Relaxed surfaces of Pb12Bi2Se15 (I4/m)

Miller indices refer to the conventional cell with roughly a = 9.6 Å, c = 18.2 Å. A slab's termination, or an adsorbate's site, needn't be the most stable one. Unless it was free, the lattice is the bulk crystal's, which may come from another functional.

A (130) slab (8 Bi, 48 Pb and 60 Se atoms), relaxed in r2SCAN+rVV10:
116
Lattice="17.8045 0 0 8.3292 15.7361 0 0 0 23.7722" pbc="T T F"
Pb 13.766 0.98 7.349
Se 7.865 4.736 7.343
Se 18.282 11.008 7.347
Pb 7.306 11.708 7.349
Pb 21.027 12.661 7.309
Se 23.529 14.168 7.314
Se 6.829 0.521 7.379
Se 2.641 1.59 7.434
Pb 9.254 2.24 7.387
Se 16.143 2.793 7.388
Pb 5.193 3.127 7.441
Se 12.144 3.716 7.379
Se 3.655 5.792 7.379
Pb 10.392 6.258 7.397
Se 17.231 6.761 7.399
Pb 6.308 7.131 7.387
Se 13.066 7.868 7.401
Pb 19.825 8.428 7.371
Se 8.966 8.994 7.379
Pb 15.657 9.428 7.37
Se 22.497 9.951 7.405
Se 14.036 12.066 7.399
Se 10.021 12.961 7.388
Pb 16.723 13.579 7.371
Se 19.319 15.228 7.405
Pb 18.884 4.096 7.463
Bi 14.668 5.201 7.54
Bi 11.458 10.531 7.54
Pb 12.454 14.775 7.463
Bi 22.535 9.942 10.13
Bi 19.329 15.266 10.13
Se 13.541 1.027 10.217
Se 9.509 1.972 10.233
Pb 11.94 3.714 10.213
Se 10.429 6.28 10.243
Se 6.191 7.482 10.233
Se 19.957 8.422 10.218
Pb 8.869 8.816 10.213
Se 15.692 9.449 10.203
Pb 18.289 11.013 10.243
Se 7.242 11.487 10.217
Se 20.923 12.598 10.165
Se 16.78 13.699 10.218
Se 0.018 0.011 10.346
Pb 6.771 0.619 10.257
Pb 2.652 1.597 10.295
Pb 16.338 2.504 10.266
Se 5.265 3.17 10.29
Se 18.819 4.21 10.347
Se 14.678 5.238 10.259
Pb 3.715 5.695 10.257
Pb 17.257 6.901 10.275
Pb 13.015 7.837 10.291
Se 11.496 10.522 10.259
Pb 14.172 12.024 10.275
Pb 9.856 13.268 10.266
Pb 23.583 14.2 10.293
Se 12.525 14.663 10.347
Se 22.506 9.953 13.425
Se 23.502 14.152 13.426
Se 19.325 15.235 13.425
Pb 13.664 0.894 13.507
Pb 9.348 2.139 13.497
Pb 5.231 3.15 13.53
Se 12.024 3.64 13.513
Pb 10.505 6.325 13.481
Se 17.329 6.681 13.539
Pb 6.264 7.261 13.497
Se 13.091 7.883 13.529
Pb 19.805 8.468 13.515
Se 8.843 8.925 13.513
Se 18.255 10.992 13.482
Pb 7.183 11.658 13.507
Se 14.012 12.191 13.539
Pb 20.868 12.565 13.477
Pb 16.749 13.543 13.515
Pb 26.071 15.698 13.479
Se 6.74 0.464 13.554
Se 2.597 1.564 13.607
Se 16.278 2.675 13.555
Bi 18.79 4.22 13.642
Se 7.829 4.714 13.569
Pb 14.652 5.347 13.559
Se 3.563 5.74 13.554
Pb 11.58 10.448 13.559
Se 9.979 13.135 13.555
Bi 12.52 14.633 13.642
Bi 12.062 3.632 16.232
Bi 8.853 8.962 16.232
Pb 22.44 10.067 16.309
Pb 18.328 11.036 16.331
Se 20.88 12.572 16.338
Pb 19.395 15.124 16.309
Pb 6.797 0.583 16.402
Se 13.499 1.201 16.384
Se 9.484 2.096 16.373
Pb 16.214 2.455 16.424
Se 5.238 3.154 16.425
Se 18.828 4.211 16.367
Pb 7.863 4.735 16.402
Se 14.555 5.168 16.393
Pb 3.696 5.735 16.402
Se 10.454 6.295 16.371
Pb 17.212 7.032 16.385
Se 6.29 7.402 16.373
Pb 13.128 7.905 16.376
Se 19.865 8.371 16.393
Se 15.655 9.427 16.429
Se 11.377 10.446 16.393
Se 7.377 11.369 16.384
Pb 14.267 11.923 16.385
Pb 9.755 13.182 16.424
Se 16.691 13.641 16.393
Se 12.53 14.67 16.367
Pb 2.494 1.501 16.463
Se 26.125 15.731 16.458

A (001) slab (4 Bi, 24 Pb and 30 Se atoms), relaxed in r2SCAN+rVV10:
58
Lattice="9.6467 0 0 0 9.6467 0 0 0 30.135" pbc="T T F"
Se 0 0 7.309
Se 3.863 2.034 7.451
Se 7.613 3.863 7.451
Se 2.034 5.784 7.451
Se 5.784 7.613 7.451
Pb 6.886 0.978 7.585
Pb 0.978 2.761 7.585
Pb 8.669 6.886 7.585
Pb 2.761 8.669 7.585
Bi 4.823 4.823 7.7
Se 6.77 0.957 10.436
Pb 3.884 1.848 10.372
Se 0.957 2.877 10.436
Pb 7.799 3.884 10.372
Se 4.823 4.823 10.433
Pb 1.848 5.763 10.372
Se 8.69 6.77 10.436
Pb 5.763 7.799 10.372
Se 2.877 8.69 10.436
Pb 6.744 0.998 13.435
Pb 0.998 2.903 13.435
Pb 8.649 6.744 13.435
Pb 2.903 8.649 13.435
Se 3.867 2.021 13.612
Se 7.626 3.867 13.612
Se 2.021 5.78 13.612
Se 5.78 7.626 13.612
Se 0 0 13.657
Bi 4.823 4.823 13.715
Bi 0 0 16.42
Se 6.844 0.957 16.523
Se 0.957 2.803 16.523
Se 4.823 4.823 16.478
Se 8.69 6.844 16.523
Se 2.803 8.69 16.523
Pb 3.825 1.92 16.7
Pb 7.726 3.825 16.7
Pb 1.92 5.821 16.7
Pb 5.821 7.726 16.7
Se 0 0 19.702
Se 3.866 1.946 19.699
Se 7.7 3.866 19.699
Se 1.946 5.78 19.699
Se 5.78 7.7 19.699
Pb 6.671 0.94 19.762
Pb 0.94 2.975 19.762
Pb 8.707 6.671 19.762
Pb 2.975 8.707 19.762
Bi 0 0 22.435
Pb 3.846 2.062 22.55
Pb 7.584 3.846 22.55
Pb 2.062 5.801 22.55
Pb 5.801 7.584 22.55
Se 6.857 0.96 22.684
Se 0.96 2.79 22.684
Se 8.686 6.857 22.684
Se 2.79 8.686 22.684
Se 4.823 4.823 22.826

A (101) slab (4 Bi, 24 Pb and 30 Se atoms), relaxed in r2SCAN+rVV10:
58
Lattice="9.6467 0 0 -4.8234 10.3738 0 0 0 32.5521" pbc="T T F"
Pb -1.841 7.3 7.505
Se 0.853 6.693 8.156
Se -1.927 9.841 8.561
Pb 3.735 6.453 9.07
Se -0.038 2.847 9.24
Pb 0.827 9.445 9.499
Se 6.819 5.82 9.716
Pb 2.692 2.153 9.967
Se 3.846 8.928 10.27
Bi -0.042 5.281 10.465
Se 5.754 1.812 11.014
Pb -2.932 8.532 11.168
Se 2.862 4.978 11.326
Pb 8.629 1.431 11.578
Se 0.031 8.221 11.96
Pb 5.811 4.582 12.416
Se 2.032 0.988 12.504
Pb 2.934 7.71 12.901
Se -0.96 4.051 13.1
Bi 4.87 0.566 13.336
Se 5.771 7.239 13.735
Pb 1.937 3.692 14.115
Se 7.638 0.038 14.287
Pb -0.961 6.768 14.624
Se 4.823 3.051 14.821
Pb -3.862 9.848 15.118
Se 1.901 6.328 15.442
Pb 7.716 2.766 15.768
Se -1 9.513 15.987
Se 1 2.264 16.565
Pb 1.931 9.011 16.784
Se -1.901 5.449 17.11
Pb 3.862 1.929 17.434
Se 4.824 8.726 17.731
Pb 0.961 5.009 17.929
Se 6.832 1.365 18.265
Pb -1.937 8.085 18.437
Se 3.875 4.538 18.817
Bi -0.046 0.837 19.216
Se 0.96 7.726 19.452
Pb 6.713 4.067 19.651
Se 2.792 0.415 20.048
Pb 3.835 7.195 20.136
Se -0.031 3.556 20.592
Pb 1.018 10.346 20.974
Se -2.862 6.799 21.227
Pb 2.932 3.245 21.385
Se 3.893 9.965 21.538
Bi 0.042 6.496 22.087
Se 5.801 2.849 22.282
Pb -2.692 9.624 22.586
Se 2.828 5.957 22.836
Pb -0.827 2.332 23.053
Se 0.038 8.93 23.312
Pb 5.912 5.324 23.483
Se 1.927 1.936 23.991
Se -0.853 5.084 24.396
Pb 1.841 4.477 25.047

A (110) slab (4 Bi, 24 Pb and 30 Se atoms), relaxed in r2SCAN+rVV10:
58
Lattice="11.4403 0 0 -3.306 10.9522 0 0 0 29.4838" pbc="T T F"
Se 7.245 9.755 7.256
Pb 8.437 0.626 7.525
Pb -1.839 8.258 7.525
Pb 0.841 1.133 8.741
Se 9.681 2.815 8.713
Se -0.103 10.082 8.713
Se 2.407 3.241 9.984
Se 9.045 7.029 9.997
Pb 6.54 8.806 10.024
Se 4.115 10.69 9.997
Pb 4.772 1.579 10.07
Pb 0.132 5.025 10.07
Bi 8.865 1.911 11.249
Bi -0.732 9.039 11.249
Se 8.096 10.9 11.221
Se 6.604 3.561 11.348
Se 1.5 7.351 11.348
Se 4.114 0.357 12.544
Se -0.847 4.042 12.544
Pb 1.673 2.253 12.749
Pb 8.054 5.858 12.72
Se 5.7 7.675 12.736
Pb 3.28 9.403 12.72
Pb 5.691 2.669 13.98
Se 3.252 4.378 14.013
Pb 0.911 6.22 13.98
Se 8.156 0.739 14.058
Se -1.649 8.022 14.058
Pb 7.298 9.826 14.1
Se 7.351 4.737 15.426
Pb 4.903 6.602 15.384
Se 2.411 8.406 15.426
Se 0.815 1.098 15.471
Pb 9.816 2.807 15.504
Pb -0.15 10.208 15.504
Pb 2.394 3.223 16.735
Se 6.501 8.753 16.748
Pb 8.921 7.025 16.764
Pb 4.147 10.571 16.764
Se 4.914 1.434 16.94
Se -0.047 5.119 16.94
Se 8.903 1.915 18.136
Se -0.739 9.077 18.136
Bi 6.643 3.565 18.235
Bi 1.493 7.39 18.235
Se 4.106 5.528 18.263
Pb 3.935 0.451 19.413
Pb -0.705 3.897 19.413
Se 1.66 2.235 19.5
Se 8.087 5.738 19.487
Pb 5.661 7.622 19.46
Se 3.157 9.4 19.487
Pb 3.226 4.343 20.742
Se 5.826 2.661 20.771
Se 0.864 6.346 20.771
Pb 7.07 4.85 21.958
Pb 2.6 8.17 21.958
Se 4.956 6.673 22.228
